Relaxed structures from a DFT study of interstitial C at the coincidence interface of NiAl(110) with Si-terminated 3C-SiC(111)

They can include metastable forms and reference structures, such as a clean host or a free molecule. Learned potentials proposed many of the starting structures, and made any amorphous part.

A slab (Al60C57Ni60Si56, net moment 0.5 μB), relaxed in r2SCAN with the first 48 atoms held:
233
Lattice="0 8.0993 0 -14.3177 0 0 0 0 33.24" pbc="T T F"
Si -14.271 0.016 14.029
Si -2.995 0.574 14.04
Si -0.983 2.911 14
Si -4.018 3.498 13.998
Si -13.252 5.197 14.044
Si -1.98 5.768 14.022
Si -5.034 6.35 14.031
Si -8.126 6.944 14.022
Si -6.059 1.154 14.105
Si -9.154 1.729 14.142
Si -12.248 2.318 14.051
Si -7.07 4.089 14.058
Si -10.185 4.643 14.057
Si -11.228 7.547 14.056
C -2.678 2.324 14.635
C -5.705 2.917 14.592
C -0.622 4.632 14.622
C -3.672 5.217 14.618
C -12.92 6.954 14.571
C -1.64 7.537 14.625
C -4.682 0.003 14.721
C -10.888 1.192 14.744
C -13.958 1.771 14.692
C -8.787 3.513 14.713
C -11.867 4.051 14.686
C -6.752 5.821 14.674
C -9.829 6.373 14.699
C -7.776 0.564 14.789
Al -10.721 2.905 16.445
Ni -0.546 0.825 16.458
Ni -3.714 1.017 16.47
Al -13.605 2.851 16.503
Al -2.242 3.004 16.506
Al -5.167 3.062 16.527
Ni -9.293 4.966 16.465
Al -13.447 6.874 16.506
Al -2.092 6.977 16.52
Al -7.948 3.015 16.563
Ni -12.108 4.766 16.646
Ni -0.666 4.854 16.634
Ni -3.642 5.084 16.633
Ni -6.503 5.178 16.638
Al -10.624 6.894 16.598
Al -7.863 7.052 16.592
Al -5.022 7.127 16.579
Ni -11.882 0.852 16.651
Ni -6.678 0.978 16.685
Ni -9.283 0.918 16.761
C -13.593 3.397 5.355
Si -11.222 7.487 6.444
Si -3.036 0.562 6.452
Si -6.114 1.139 6.49
Si -9.188 1.716 6.471
Si -12.397 2.413 6.474
Si -0.772 2.923 6.463
Si -4.047 3.445 6.463
Si -7.126 4.022 6.501
Si -13.308 4.919 6.47
Si -5.086 6.34 6.482
Si -8.148 6.927 6.495
Si -10.211 4.594 6.642
Si -2.006 5.709 6.555
Si -14.28 8.019 6.831
C -12.926 6.815 6.948
C -10.94 1.172 6.987
C -2.609 2.315 6.975
C -7.816 0.571 7.102
C -5.749 2.876 7.097
C -8.823 3.446 7.121
C -3.724 5.186 7.092
C -6.785 5.77 7.099
C -9.853 6.361 7.101
C -1.681 7.486 7.068
C -4.733 8.09 7.082
C -13.944 1.627 7.231
C -0.68 4.624 7.239
C -11.848 4.029 7.254
Si -2.668 2.308 8.946
Si -7.803 0.573 9.003
Si -10.885 1.155 8.959
Si -5.755 2.88 9.001
Si -8.821 3.451 9.033
Si -3.717 5.187 8.996
Si -6.78 5.776 9.001
Si -9.845 6.359 9.014
Si -12.909 6.894 9.002
Si -1.674 7.501 9.029
Si -4.736 8.091 8.984
Si -13.941 1.702 9.083
Si -11.877 4.025 9.088
Si -0.653 4.61 9.068
C -9.512 0.011 9.61
C -12.558 0.546 9.622
C -1.338 1.146 9.627
C -4.376 1.731 9.59
C -7.452 2.306 9.646
C -2.355 4.036 9.62
C -5.416 4.625 9.617
C -8.481 5.205 9.63
C -11.538 5.783 9.647
C -0.291 6.361 9.637
C -3.372 6.933 9.607
C -6.434 7.519 9.617
C -10.514 2.866 9.666
C -13.591 3.452 9.667
Si -9.501 0.012 11.529
Si -12.562 0.564 11.53
Si -1.338 1.156 11.519
Si -4.385 1.733 11.51
Si -13.593 3.467 11.544
Si -2.35 4.048 11.505
Si -5.409 4.628 11.516
Si -8.473 5.202 11.529
Si -11.542 5.786 11.547
Si -0.287 6.367 11.535
Si -3.361 6.941 11.515
Si -6.424 7.526 11.518
Si -7.447 2.309 11.559
Si -10.511 2.875 11.563
C -14.274 0.023 12.13
C -3.029 0.583 12.137
C -0.984 2.897 12.12
C -4.039 3.478 12.106
C -7.107 4.061 12.148
C -13.236 5.205 12.138
C -1.991 5.792 12.113
C -5.062 6.377 12.129
C -8.131 6.957 12.135
C -6.084 1.151 12.167
C -9.147 1.733 12.212
C -12.225 2.308 12.16
C -10.169 4.629 12.156
C -11.186 7.53 12.162
Al -2.14 0.928 18.433
Ni -0.651 6.975 18.45
Al -13.555 0.882 18.5
Al -5.041 0.973 18.535
Ni -0.726 2.917 18.513
Ni -6.505 3.006 18.52
Ni -3.637 2.977 18.472
Al -2.143 4.975 18.548
Ni -12.104 6.944 18.514
Ni -3.558 7.025 18.527
Ni -12.136 2.877 18.554
Ni -9.331 2.939 18.552
Al -13.569 4.925 18.568
Al -10.701 4.937 18.573
Al -7.903 4.996 18.582
Al -5.036 5.017 18.58
Ni -9.277 7.007 18.615
Ni -6.454 7.057 18.615
Al -10.706 0.899 18.679
Al -7.895 0.951 18.699
Ni -3.56 0.917 20.5
Ni -0.716 0.934 20.488
Al -2.153 2.94 20.544
Al -2.122 7.006 20.547
Ni -12.184 0.934 20.606
Ni -6.421 0.908 20.624
Al -13.606 2.939 20.57
Al -10.737 2.949 20.616
Al -5.011 2.95 20.568
Al -7.874 2.958 20.614
Ni -12.17 4.964 20.578
Ni -9.307 4.977 20.59
Ni -6.437 4.983 20.588
Ni -3.565 4.971 20.579
Ni -0.712 4.969 20.573
Al -13.594 6.996 20.558
Al -10.743 6.988 20.622
Al -7.868 6.996 20.647
Al -4.986 7.005 20.596
Ni -9.306 0.919 20.698
Al -13.625 0.922 22.588
Al -10.76 0.924 22.644
Al -7.849 0.922 22.649
Al -4.975 0.923 22.597
Al -2.139 0.922 22.558
Ni -12.187 2.949 22.639
Ni -9.305 2.935 22.647
Ni -6.418 2.938 22.627
Ni -3.561 2.953 22.608
Ni -0.719 2.953 22.619
Al -13.602 4.975 22.6
Al -10.741 4.973 22.615
Al -7.868 4.968 22.618
Al -4.998 4.968 22.605
Al -2.138 4.972 22.596
Ni -12.189 7.008 22.632
Ni -3.557 6.989 22.626
Ni -0.718 6.991 22.605
Ni -9.308 7.008 22.664
Ni -6.416 6.993 22.656
Ni -12.193 0.924 24.631
Ni -9.305 0.92 24.641
Ni -6.412 0.919 24.634
Ni -3.555 0.922 24.605
Ni -0.723 0.924 24.603
Al -13.611 2.946 24.646
Al -7.86 2.949 24.649
Al -4.993 2.948 24.638
Al -2.144 2.947 24.635
Ni -12.179 4.966 24.621
Ni -9.305 4.973 24.619
Ni -6.425 4.978 24.621
Ni -3.564 4.975 24.62
Ni -0.715 4.965 24.621
Al -13.61 6.994 24.64
Al -2.135 6.996 24.637
Al -10.742 2.948 24.654
Al -10.749 6.994 24.656
Al -7.864 6.995 24.662
Al -4.988 6.997 24.652
Ni -12.178 2.943 26.56
Ni -9.3 2.943 26.556
Ni -6.425 2.948 26.554
Ni -3.569 2.95 26.553
Ni -0.721 2.947 26.558
Ni -12.182 6.996 26.56
Ni -9.308 7 26.562
Ni -6.423 7 26.565
Ni -3.558 6.996 26.56
Ni -0.714 6.994 26.556
Al -13.612 0.921 26.748
Al -10.744 0.922 26.747
Al -7.862 0.923 26.745
Al -4.989 0.924 26.746
Al -2.141 0.923 26.743
Al -13.601 4.97 26.744
Al -10.737 4.97 26.742
Al -7.868 4.972 26.741
Al -5.001 4.972 26.742
Al -2.141 4.971 26.743

A slab (Al60C57Ni60Si56, net moment 10.9 μB), relaxed in r2SCAN with the first 48 atoms held:
233
Lattice="0 8.0993 0 -14.3177 0 0 0 0 33.24" pbc="T T F"
Si -14.271 0.016 14.029
Si -2.995 0.574 14.04
Si -0.983 2.911 14
Si -4.018 3.498 13.998
Si -13.252 5.197 14.044
Si -1.98 5.768 14.022
Si -5.034 6.35 14.031
Si -8.126 6.944 14.022
Si -6.059 1.154 14.105
Si -9.154 1.729 14.142
Si -12.248 2.318 14.051
Si -7.07 4.089 14.058
Si -10.185 4.643 14.057
Si -11.228 7.547 14.056
C -2.678 2.324 14.635
C -5.705 2.917 14.592
C -0.622 4.632 14.622
C -3.672 5.217 14.618
C -12.92 6.954 14.571
C -1.64 7.537 14.625
C -4.682 0.003 14.721
C -10.888 1.192 14.744
C -13.958 1.771 14.692
C -8.787 3.513 14.713
C -11.867 4.051 14.686
C -6.752 5.821 14.674
C -9.829 6.373 14.699
C -7.776 0.564 14.789
Al -10.721 2.905 16.445
Ni -0.546 0.825 16.458
Ni -3.714 1.017 16.47
Al -13.605 2.851 16.503
Al -2.242 3.004 16.506
Al -5.167 3.062 16.527
Ni -9.293 4.966 16.465
Al -13.447 6.874 16.506
Al -2.092 6.977 16.52
Al -7.948 3.015 16.563
Ni -12.108 4.766 16.646
Ni -0.666 4.854 16.634
Ni -3.642 5.084 16.633
Ni -6.503 5.178 16.638
Al -10.624 6.894 16.598
Al -7.863 7.052 16.592
Al -5.022 7.127 16.579
Ni -11.882 0.852 16.651
Ni -6.678 0.978 16.685
Ni -9.283 0.918 16.761
C -5.777 2.871 5.719
Si -3.029 0.534 6.447
Si -5.095 6.356 6.44
Si -9.196 1.696 6.472
Si -12.244 2.284 6.484
Si -0.998 2.866 6.459
Si -10.184 4.604 6.482
Si -13.253 5.174 6.48
Si -2.012 5.741 6.453
Si -8.151 6.905 6.464
Si -11.219 7.49 6.487
Si -14.285 8.06 6.471
Si -6.099 1.201 6.604
Si -4.151 3.417 6.599
Si -7.074 3.968 6.613
C -2.735 2.292 7.043
C -3.751 5.176 7.042
C -4.747 0.007 7.054
C -7.792 0.571 7.066
C -10.877 1.133 7.106
C -13.956 1.71 7.082
C -8.798 3.432 7.078
C -11.879 4.024 7.099
C -0.647 4.601 7.079
C -6.769 5.742 7.063
C -9.838 6.347 7.102
C -12.916 6.917 7.094
C -1.679 7.485 7.075
C -5.767 2.866 7.404
Si -7.804 0.568 9.019
Si -10.873 1.142 9.01
Si -13.942 1.718 8.989
Si -2.703 2.295 8.994
Si -8.82 3.448 9.029
Si -11.887 4.034 9.007
Si -0.64 4.612 8.985
Si -3.721 5.189 8.993
Si -6.778 5.765 9.012
Si -9.846 6.35 9.01
Si -12.913 6.925 8.999
Si -1.666 7.499 8.982
Si -4.737 8.089 9.001
Si -5.764 2.874 9.204
C -12.571 0.571 9.614
C -1.333 1.147 9.585
C -10.518 2.881 9.633
C -13.592 3.459 9.601
C -2.349 4.041 9.58
C -8.475 5.198 9.619
C -11.54 5.779 9.62
C -0.297 6.355 9.601
C -3.373 6.933 9.585
C -6.436 7.513 9.604
C -9.498 8.096 9.623
C -4.384 1.709 9.662
C -7.478 2.294 9.692
C -5.411 4.64 9.659
Si -9.501 0.004 11.54
Si -12.574 0.576 11.521
Si -1.325 1.155 11.499
Si -13.592 3.472 11.507
Si -2.339 4.052 11.492
Si -8.473 5.199 11.532
Si -11.545 5.78 11.529
Si -0.29 6.362 11.512
Si -3.357 6.94 11.51
Si -6.426 7.523 11.528
Si -4.379 1.719 11.557
Si -7.468 2.302 11.595
Si -10.52 2.887 11.554
Si -5.403 4.642 11.55
C -14.276 0.018 12.114
C -3.015 0.577 12.134
C -12.23 2.318 12.143
C -0.978 2.897 12.096
C -4.031 3.479 12.101
C -7.107 4.06 12.149
C -10.169 4.632 12.147
C -13.239 5.203 12.118
C -1.991 5.792 12.099
C -5.057 6.387 12.132
C -8.13 6.952 12.132
C -11.194 7.53 12.144
C -6.09 1.148 12.174
C -9.163 1.732 12.212
Al -2.141 0.928 18.433
Ni -0.65 6.975 18.448
Al -13.555 0.882 18.5
Al -5.041 0.973 18.536
Ni -0.726 2.917 18.51
Ni -6.505 3.005 18.518
Ni -3.638 2.978 18.469
Al -2.143 4.975 18.548
Ni -12.104 6.946 18.512
Ni -3.557 7.024 18.526
Ni -12.135 2.876 18.55
Ni -9.331 2.936 18.551
Al -13.568 4.925 18.568
Al -10.701 4.937 18.574
Al -7.904 4.995 18.582
Al -5.037 5.018 18.581
Ni -9.277 7.008 18.613
Ni -6.455 7.058 18.611
Al -10.706 0.899 18.68
Al -7.894 0.951 18.7
Ni -3.56 0.916 20.501
Ni -0.716 0.935 20.487
Al -2.154 2.941 20.543
Al -2.122 7.006 20.546
Ni -12.185 0.936 20.605
Ni -6.42 0.908 20.625
Al -13.606 2.94 20.569
Al -10.737 2.95 20.615
Al -5.012 2.95 20.568
Al -7.873 2.959 20.613
Ni -12.17 4.965 20.579
Ni -9.307 4.978 20.591
Ni -6.437 4.983 20.588
Ni -3.565 4.973 20.579
Ni -0.712 4.969 20.573
Al -13.594 6.997 20.558
Al -10.743 6.989 20.621
Al -7.868 6.996 20.646
Al -4.986 7.006 20.595
Ni -9.306 0.921 20.698
Al -13.626 0.923 22.588
Al -10.76 0.925 22.643
Al -7.849 0.924 22.648
Al -4.975 0.924 22.597
Al -2.139 0.923 22.558
Ni -12.187 2.95 22.639
Ni -9.305 2.936 22.646
Ni -6.418 2.939 22.628
Ni -3.561 2.954 22.608
Ni -0.719 2.954 22.618
Al -13.602 4.976 22.6
Al -10.741 4.974 22.615
Al -7.868 4.97 22.618
Al -4.999 4.969 22.605
Al -2.139 4.973 22.596
Ni -12.19 7.008 22.632
Ni -3.557 6.99 22.626
Ni -0.718 6.992 22.606
Ni -9.308 7.01 22.663
Ni -6.416 6.995 22.656
Ni -12.193 0.925 24.631
Ni -9.305 0.922 24.641
Ni -6.412 0.921 24.634
Ni -3.556 0.924 24.605
Ni -0.723 0.925 24.603
Al -13.611 2.948 24.646
Al -2.144 2.949 24.635
Al -7.86 2.951 24.649
Al -4.994 2.95 24.638
Ni -12.18 4.967 24.621
Ni -9.305 4.974 24.619
Ni -6.426 4.98 24.621
Ni -3.564 4.977 24.62
Ni -0.716 4.967 24.621
Al -13.61 6.996 24.64
Al -2.136 6.998 24.637
Al -10.742 2.95 24.654
Al -10.749 6.995 24.656
Al -7.864 6.997 24.662
Al -4.988 6.999 24.652
Ni -12.178 2.945 26.561
Ni -9.3 2.945 26.556
Ni -6.425 2.95 26.555
Ni -0.721 2.95 26.558
Ni -3.569 2.952 26.553
Ni -12.182 6.998 26.56
Ni -9.308 7.002 26.562
Ni -6.424 7.002 26.565
Ni -3.559 6.998 26.561
Ni -0.714 6.996 26.557
Al -13.613 0.924 26.748
Al -10.744 0.924 26.747
Al -7.862 0.925 26.745
Al -4.989 0.926 26.746
Al -2.141 0.925 26.744
Al -13.601 4.972 26.744
Al -10.737 4.972 26.742
Al -7.868 4.974 26.741
Al -5.001 4.974 26.743
Al -2.141 4.973 26.743

A slab (Al60C57Ni60Si56, net moment 9.4 μB), relaxed in r2SCAN with the first 48 atoms held:
233
Lattice="0 8.0993 0 -14.3177 0 0 0 0 33.24" pbc="T T F"
Si -14.271 0.016 14.029
Si -2.995 0.574 14.04
Si -0.983 2.911 14
Si -4.018 3.498 13.998
Si -13.252 5.197 14.044
Si -1.98 5.768 14.022
Si -5.034 6.35 14.031
Si -8.126 6.944 14.022
Si -6.059 1.154 14.105
Si -9.154 1.729 14.142
Si -12.248 2.318 14.051
Si -7.07 4.089 14.058
Si -10.185 4.643 14.057
Si -11.228 7.547 14.056
C -2.678 2.324 14.635
C -5.705 2.917 14.592
C -0.622 4.632 14.622
C -3.672 5.217 14.618
C -12.92 6.954 14.571
C -1.64 7.537 14.625
C -4.682 0.003 14.721
C -10.888 1.192 14.744
C -13.958 1.771 14.692
C -8.787 3.513 14.713
C -11.867 4.051 14.686
C -6.752 5.821 14.674
C -9.829 6.373 14.699
C -7.776 0.564 14.789
Al -10.721 2.905 16.445
Ni -0.546 0.825 16.458
Ni -3.714 1.017 16.47
Al -13.605 2.851 16.503
Al -2.242 3.004 16.506
Al -5.167 3.062 16.527
Ni -9.293 4.966 16.465
Al -13.447 6.874 16.506
Al -2.092 6.977 16.52
Al -7.948 3.015 16.563
Ni -12.108 4.766 16.646
Ni -0.666 4.854 16.634
Ni -3.642 5.084 16.633
Ni -6.503 5.178 16.638
Al -10.624 6.894 16.598
Al -7.863 7.052 16.592
Al -5.022 7.127 16.579
Ni -11.882 0.852 16.651
Ni -6.678 0.978 16.685
Ni -9.283 0.918 16.761
C -13.593 3.394 5.354
Si -11.217 7.491 6.441
Si -3.039 0.566 6.453
Si -6.112 1.136 6.488
Si -9.188 1.715 6.471
Si -12.398 2.414 6.473
Si -0.772 2.924 6.461
Si -4.049 3.444 6.462
Si -7.12 4.025 6.5
Si -13.309 4.918 6.467
Si -2.014 5.71 6.55
Si -5.085 6.34 6.485
Si -8.148 6.924 6.496
Si -10.208 4.595 6.634
Si -14.28 8.019 6.827
C -12.923 6.815 6.946
C -10.94 1.175 6.991
C -2.61 2.316 6.975
C -7.816 0.569 7.102
C -5.75 2.873 7.1
C -8.818 3.446 7.117
C -3.729 5.182 7.099
C -6.784 5.772 7.103
C -9.853 6.362 7.103
C -1.683 7.486 7.063
C -4.732 8.088 7.087
C -13.945 1.627 7.23
C -0.683 4.626 7.234
C -11.846 4.03 7.25
Si -2.668 2.308 8.945
Si -7.803 0.572 9.004
Si -10.886 1.156 8.96
Si -5.755 2.879 9.002
Si -8.82 3.451 9.031
Si -3.719 5.184 9
Si -6.78 5.776 9.005
Si -9.845 6.36 9.015
Si -12.908 6.894 8.999
Si -1.675 7.501 9.026
Si -4.736 8.089 8.988
Si -13.941 1.701 9.082
Si -11.876 4.025 9.085
Si -0.654 4.611 9.063
C -9.512 0.011 9.611
C -12.558 0.545 9.621
C -1.338 1.145 9.626
C -4.376 1.731 9.591
C -7.452 2.305 9.646
C -2.354 4.036 9.62
C -5.418 4.624 9.619
C -8.482 5.205 9.629
C -11.538 5.782 9.646
C -0.291 6.362 9.634
C -3.372 6.932 9.608
C -6.435 7.52 9.619
C -10.513 2.866 9.664
C -13.592 3.452 9.664
Si -9.501 0.012 11.529
Si -12.562 0.564 11.53
Si -1.338 1.156 11.518
Si -4.385 1.733 11.511
Si -13.593 3.467 11.542
Si -2.349 4.047 11.505
Si -5.409 4.627 11.517
Si -8.473 5.202 11.529
Si -11.542 5.786 11.546
Si -0.287 6.368 11.533
Si -3.361 6.941 11.515
Si -6.424 7.526 11.519
Si -7.447 2.308 11.559
Si -10.511 2.875 11.562
C -14.274 0.023 12.129
C -3.029 0.582 12.137
C -0.983 2.896 12.119
C -4.039 3.477 12.106
C -7.108 4.061 12.148
C -13.237 5.205 12.137
C -1.99 5.792 12.112
C -5.062 6.376 12.129
C -8.132 6.956 12.135
C -6.084 1.151 12.167
C -9.147 1.733 12.212
C -12.225 2.308 12.159
C -10.17 4.629 12.155
C -11.186 7.53 12.161
Al -2.14 0.928 18.433
Ni -0.651 6.975 18.45
Al -13.555 0.882 18.5
Al -5.041 0.973 18.535
Ni -0.726 2.916 18.513
Ni -6.505 3.005 18.52
Ni -3.637 2.977 18.471
Al -2.143 4.975 18.548
Ni -12.104 6.944 18.514
Ni -3.558 7.025 18.527
Ni -12.136 2.877 18.554
Ni -9.331 2.938 18.552
Al -13.569 4.925 18.568
Al -10.701 4.937 18.573
Al -7.903 4.996 18.582
Al -5.036 5.017 18.58
Ni -9.277 7.007 18.614
Ni -6.455 7.057 18.614
Al -10.706 0.899 18.679
Al -7.895 0.951 18.699
Ni -3.56 0.916 20.5
Ni -0.716 0.934 20.488
Al -2.154 2.94 20.544
Al -2.122 7.005 20.547
Ni -12.184 0.934 20.606
Ni -6.421 0.908 20.625
Al -13.606 2.939 20.57
Al -10.737 2.949 20.616
Al -5.011 2.949 20.568
Al -7.873 2.958 20.614
Ni -12.17 4.964 20.578
Ni -9.307 4.977 20.59
Ni -6.437 4.983 20.588
Ni -3.565 4.971 20.579
Ni -0.712 4.969 20.573
Al -13.594 6.996 20.558
Al -10.743 6.988 20.622
Al -7.868 6.995 20.647
Al -4.986 7.005 20.596
Ni -9.306 0.919 20.698
Al -13.625 0.922 22.588
Al -10.76 0.924 22.643
Al -7.849 0.922 22.649
Al -4.975 0.923 22.597
Al -2.139 0.922 22.558
Ni -12.187 2.949 22.639
Ni -9.305 2.935 22.647
Ni -6.418 2.938 22.627
Ni -3.561 2.953 22.608
Ni -0.719 2.953 22.619
Al -13.602 4.975 22.6
Al -10.741 4.973 22.615
Al -7.868 4.968 22.618
Al -4.998 4.967 22.605
Al -2.138 4.972 22.596
Ni -12.189 7.007 22.632
Ni -3.557 6.988 22.626
Ni -0.718 6.991 22.605
Ni -9.308 7.008 22.663
Ni -6.416 6.993 22.656
Ni -12.193 0.924 24.631
Ni -9.305 0.92 24.641
Ni -6.412 0.919 24.634
Ni -3.555 0.922 24.605
Ni -0.723 0.923 24.603
Al -13.611 2.946 24.645
Al -7.86 2.949 24.649
Al -4.993 2.948 24.638
Al -2.144 2.947 24.635
Ni -12.179 4.966 24.621
Ni -9.305 4.972 24.619
Ni -6.425 4.978 24.621
Ni -3.563 4.975 24.62
Ni -0.716 4.965 24.621
Al -13.61 6.994 24.64
Al -2.135 6.996 24.637
Al -10.742 2.948 24.654
Al -10.749 6.994 24.655
Al -7.864 6.995 24.662
Al -4.988 6.997 24.652
Ni -12.178 2.942 26.56
Ni -9.3 2.943 26.556
Ni -6.425 2.948 26.554
Ni -3.569 2.949 26.553
Ni -0.721 2.947 26.558
Ni -12.181 6.996 26.56
Ni -9.308 7 26.562
Ni -6.423 7 26.565
Ni -3.558 6.995 26.56
Ni -0.714 6.994 26.556
Al -13.612 0.921 26.748
Al -10.744 0.922 26.747
Al -7.862 0.923 26.745
Al -4.989 0.923 26.746
Al -2.141 0.922 26.743
Al -13.601 4.97 26.744
Al -10.737 4.97 26.742
Al -7.868 4.971 26.74
Al -5.001 4.972 26.742
Al -2.141 4.971 26.743

A slab (Al60C57Ni60Si56, net moment 13.5 μB), relaxed in r2SCAN with the first 48 atoms held:
233
Lattice="0 8.0993 0 -14.3177 0 0 0 0 33.24" pbc="T T F"
Si -14.271 0.016 14.029
Si -2.995 0.574 14.04
Si -0.983 2.911 14
Si -4.018 3.498 13.998
Si -13.252 5.197 14.044
Si -1.98 5.768 14.022
Si -5.034 6.35 14.031
Si -8.126 6.944 14.022
Si -6.059 1.154 14.105
Si -9.154 1.729 14.142
Si -12.248 2.318 14.051
Si -7.07 4.089 14.058
Si -10.185 4.643 14.057
Si -11.228 7.547 14.056
C -2.678 2.324 14.635
C -5.705 2.917 14.592
C -0.622 4.632 14.622
C -3.672 5.217 14.618
C -12.92 6.954 14.571
C -1.64 7.537 14.625
C -4.682 0.003 14.721
C -10.888 1.192 14.744
C -13.958 1.771 14.692
C -8.787 3.513 14.713
C -11.867 4.051 14.686
C -6.752 5.821 14.674
C -9.829 6.373 14.699
C -7.776 0.564 14.789
Al -10.721 2.905 16.445
Ni -0.546 0.825 16.458
Ni -3.714 1.017 16.47
Al -13.605 2.851 16.503
Al -2.242 3.004 16.506
Al -5.167 3.062 16.527
Ni -9.293 4.966 16.465
Al -13.447 6.874 16.506
Al -2.092 6.977 16.52
Al -7.948 3.015 16.563
Ni -12.108 4.766 16.646
Ni -0.666 4.854 16.634
Ni -3.642 5.084 16.633
Ni -6.503 5.178 16.638
Al -10.624 6.894 16.598
Al -7.863 7.052 16.592
Al -5.022 7.127 16.579
Ni -11.882 0.852 16.651
Ni -6.678 0.978 16.685
Ni -9.283 0.918 16.761
Si -3.042 0.544 6.5
Si -6.114 1.128 6.512
Si -9.175 1.709 6.521
Si -12.237 2.284 6.515
Si -0.993 2.858 6.503
Si -4.07 3.438 6.506
Si -7.136 4.019 6.519
Si -10.193 4.599 6.524
Si -13.256 5.174 6.51
Si -2.016 5.751 6.498
Si -5.09 6.333 6.503
Si -8.154 6.916 6.517
Si -11.215 7.493 6.516
Si -14.284 8.065 6.504
C -7.809 0.558 7.125
C -10.873 1.135 7.125
C -13.941 1.709 7.106
C -2.697 2.289 7.099
C -5.767 2.87 7.12
C -8.83 3.448 7.134
C -11.892 4.026 7.123
C -0.644 4.603 7.098
C -3.719 5.183 7.098
C -6.787 5.764 7.114
C -9.85 6.344 7.125
C -12.915 6.918 7.112
C -1.67 7.495 7.097
C -4.742 8.076 7.104
Si -7.803 0.566 9.028
Si -10.869 1.142 9.027
Si -13.94 1.716 9.009
Si -2.695 2.296 9.003
Si -5.763 2.875 9.024
Si -8.824 3.454 9.037
Si -11.888 4.032 9.027
Si -0.64 4.611 9.002
Si -3.714 5.191 9.002
Si -6.781 5.771 9.017
Si -9.845 6.351 9.027
Si -12.912 6.924 9.015
Si -1.667 7.501 9.002
Si -4.737 8.082 9.008
C -12.569 0.569 9.634
C -1.327 1.146 9.613
C -4.396 1.723 9.628
C -13.592 3.458 9.622
C -2.343 4.041 9.605
C -5.414 4.623 9.625
C -8.479 5.201 9.642
C -11.542 5.778 9.64
C -0.294 6.355 9.62
C -3.367 6.933 9.616
C -6.436 7.513 9.634
C -9.501 8.096 9.649
C -7.46 2.303 9.66
C -10.522 2.881 9.658
Si -9.499 0.006 11.547
Si -12.573 0.575 11.53
Si -1.327 1.154 11.508
Si -4.392 1.73 11.529
Si -13.593 3.47 11.517
Si -2.339 4.053 11.498
Si -5.406 4.628 11.521
Si -8.472 5.2 11.536
Si -11.544 5.78 11.538
Si -0.29 6.361 11.52
Si -3.358 6.941 11.515
Si -6.425 7.523 11.53
Si -7.451 2.308 11.567
Si -10.519 2.886 11.561
C -14.276 0.018 12.13
C -3.024 0.584 12.137
C -0.978 2.897 12.111
C -4.033 3.478 12.106
C -13.239 5.202 12.132
C -1.99 5.793 12.116
C -5.059 6.376 12.135
C -8.13 6.953 12.147
C -6.09 1.149 12.18
C -9.153 1.736 12.214
C -12.23 2.316 12.158
C -7.105 4.06 12.154
C -10.169 4.632 12.162
C -11.192 7.531 12.16
Al -2.135 0.931 18.435
Ni -0.649 6.976 18.448
Al -13.556 0.886 18.503
Al -5.037 0.975 18.532
Ni -0.72 2.918 18.527
Ni -6.505 3.008 18.517
Ni -3.63 2.979 18.471
Al -2.137 4.975 18.55
Ni -12.107 6.946 18.512
Ni -3.552 7.027 18.523
Ni -12.143 2.879 18.567
Ni -9.339 2.941 18.552
Al -13.569 4.924 18.572
Al -10.708 4.938 18.577
Al -7.908 4.998 18.578
Al -5.032 5.02 18.577
Ni -9.283 7.009 18.611
Ni -6.455 7.059 18.611
Al -10.712 0.903 18.68
Al -7.899 0.953 18.695
Ni -3.549 0.925 20.496
Ni -0.706 0.93 20.504
Al -2.122 7.01 20.539
Ni -12.191 0.934 20.62
Ni -6.42 0.913 20.61
Al -13.606 2.944 20.6
Al -2.138 2.945 20.56
Al -10.753 2.954 20.631
Al -7.877 2.963 20.599
Al -5.008 2.955 20.555
Ni -12.179 4.976 20.594
Ni -9.317 4.979 20.588
Ni -6.438 4.99 20.575
Ni -3.553 4.974 20.577
Ni -0.703 4.979 20.588
Al -13.593 7 20.556
Al -10.743 6.992 20.615
Al -7.874 7.001 20.633
Al -4.98 7.011 20.582
Ni -9.32 0.927 20.693
Al -13.622 0.934 22.628
Al -7.849 0.929 22.628
Al -4.972 0.929 22.578
Al -2.131 0.932 22.569
Ni -9.296 2.942 22.627
Ni -6.418 2.944 22.599
Ni -3.567 2.96 22.588
Al -13.601 4.978 22.64
Al -10.748 4.978 22.625
Al -7.869 4.975 22.599
Al -4.996 4.974 22.586
Al -2.13 4.976 22.606
Ni -12.191 7.014 22.609
Ni -9.313 7.016 22.646
Ni -6.415 6.999 22.625
Ni -3.55 6.994 22.608
Ni -0.714 7 22.58
Al -10.766 0.933 22.653
Ni -12.203 2.955 22.701
Ni -0.701 2.959 22.681
Ni -9.287 0.918 24.626
Ni -6.411 0.926 24.609
Ni -3.571 0.918 24.59
Al -10.691 2.957 24.628
Al -7.849 2.958 24.618
Al -5.005 2.956 24.607
Al -2.192 2.953 24.61
Ni -9.289 4.993 24.604
Ni -6.425 4.987 24.596
Ni -3.578 4.993 24.607
Al -13.609 7.003 24.629
Al -7.849 7.003 24.623
Al -5.001 7.004 24.613
Al -2.145 7.004 24.632
Ni -12.181 0.93 24.678
Ni -0.729 0.931 24.654
Ni -12.169 4.976 24.674
Ni -0.722 4.974 24.67
Al -10.735 7.003 24.652
Al -13.607 2.954 24.771
Ni -6.427 2.957 26.536
Ni -9.225 7.008 26.547
Ni -6.424 7.009 26.542
Ni -3.639 7.005 26.544
Ni -9.243 2.952 26.555
Ni -3.629 2.958 26.55
Ni -12.182 7.005 26.559
Ni -0.712 7.005 26.554
Al -7.832 0.934 26.74
Al -5.02 0.935 26.743
Al -2.233 0.869 26.75
Ni -11.845 2.955 26.69
Ni -1.038 2.958 26.679
Al -7.837 4.978 26.736
Al -5.03 4.979 26.737
Al -13.609 0.921 26.796
Al -10.648 0.866 26.757
Al -13.601 4.99 26.798
Al -10.641 5.044 26.753
Al -2.232 5.045 26.753
C -13.602 2.956 27.097
